Relaxed point defects in CdCaTeO5 (C2)

Each is one defect in a periodic cell, named by the atoms that it adds and removes. Nearby atoms may have rearranged, and its site needn't be the most stable one. Unless it was free, the lattice is the bulk crystal's, which may come from another functional.

One O vacancy (Ca12Cd12O59Te12), relaxed in r2SCAN:
95
Lattice="-11.0478 0 -0.0202 -2.9378 8.0667 -7.0275 -16.9234 0 -14.0753" pbc="T T T"
O -21.775 6.723 -19.461
O -24.622 6.62 -19.173
O -19.214 6.856 -18.597
Ca -22.83 5.179 -18.171
Ca -17.233 7.853 -18.175
O -26.66 6.005 -17.627
Ca -19.45 5.235 -16.986
Ca -24.945 7.847 -16.982
O -17.509 4.094 -16.566
O -22.94 6.744 -16.522
O -23.151 3.927 -15.989
O -17.565 6.661 -16.004
Te -21.764 2.658 -15.805
Te -16.244 5.33 -15.826
O -25.985 4.001 -15.665
O -20.337 6.901 -15.682
O -25.976 1.214 -15.137
O -20.51 3.971 -15.117
O -14.932 6.579 -15.133
Cd -24.072 5.47 -14.654
Cd -18.579 2.801 -14.643
O -22.383 1.989 -14.052
O -16.891 4.662 -14.061
O -22.306 7.419 -14.05
Cd -20.724 0.006 -13.58
Cd -15.244 2.787 -13.568
Cd -20.768 5.475 -13.473
O -18.855 6.648 -13.157
O -18.864 1.22 -13.063
O -13.351 3.914 -13.051
O -24.464 1.345 -12.567
O -13.346 6.709 -12.563
O -18.942 4.106 -12.498
Te -17.591 5.424 -12.356
Te -17.551 0.007 -12.317
Te -23.132 2.643 -12.338
Te -12.03 8.019 -12.314
O -16.24 1.362 -12.166
O -16.171 6.681 -12.234
O -21.789 3.958 -12.143
O -21.94 1.394 -11.543
O -16.426 4.189 -11.478
O -10.818 6.754 -11.545
Ca -19.972 2.505 -11.201
Ca -14.401 5.198 -11.204
Ca -8.838 7.848 -11.124
O -18.226 6.205 -10.688
O -18.211 0.73 -10.573
O -12.784 3.354 -10.561
Ca -16.532 2.478 -10.038
Ca -16.487 7.86 -9.963
Ca -11.018 5.147 -9.935
O -14.615 1.389 -9.541
O -9.188 3.961 -9.454
O -14.482 6.76 -9.546
O -20.266 1.215 -9.004
O -14.811 3.93 -8.953
O -9.019 6.549 -8.9
Te -18.829 0.028 -8.799
Te -13.389 2.661 -8.79
Te -7.69 5.212 -8.848
Te -13.28 8.031 -8.79
O -12.049 1.346 -8.626
O -11.928 6.737 -8.58
O -17.634 1.44 -8.127
O -12.14 3.928 -8.072
O -6.316 6.549 -8.084
Cd -15.659 0.165 -7.66
Cd -10.129 2.808 -7.654
Cd -15.469 5.564 -7.528
O -14.023 1.987 -7.043
O -8.262 4.568 -6.968
O -13.949 7.385 -7.033
Cd -12.287 0.115 -6.542
Cd -12.247 5.478 -6.458
Cd -6.812 2.739 -6.283
O -10.346 1.228 -6.032
O -4.894 3.926 -6.027
O -10.307 6.588 -6.034
O -10.432 4.03 -5.519
O -15.996 1.374 -5.444
Te -14.649 2.674 -5.293
Te -9.054 5.302 -5.305
O -13.316 4.011 -5.129
O -7.741 1.241 -5.005
O -13.402 1.439 -4.547
O -7.877 4.065 -4.451
Ca -11.423 2.496 -4.134
O -9.766 0.642 -3.54
O -4.244 3.372 -3.514
Ca -8.029 2.453 -2.878
O -6.057 1.359 -2.449
O -11.7 1.27 -1.927
O -3.473 1.386 -1.576
Cd -7.114 0.055 -0.606
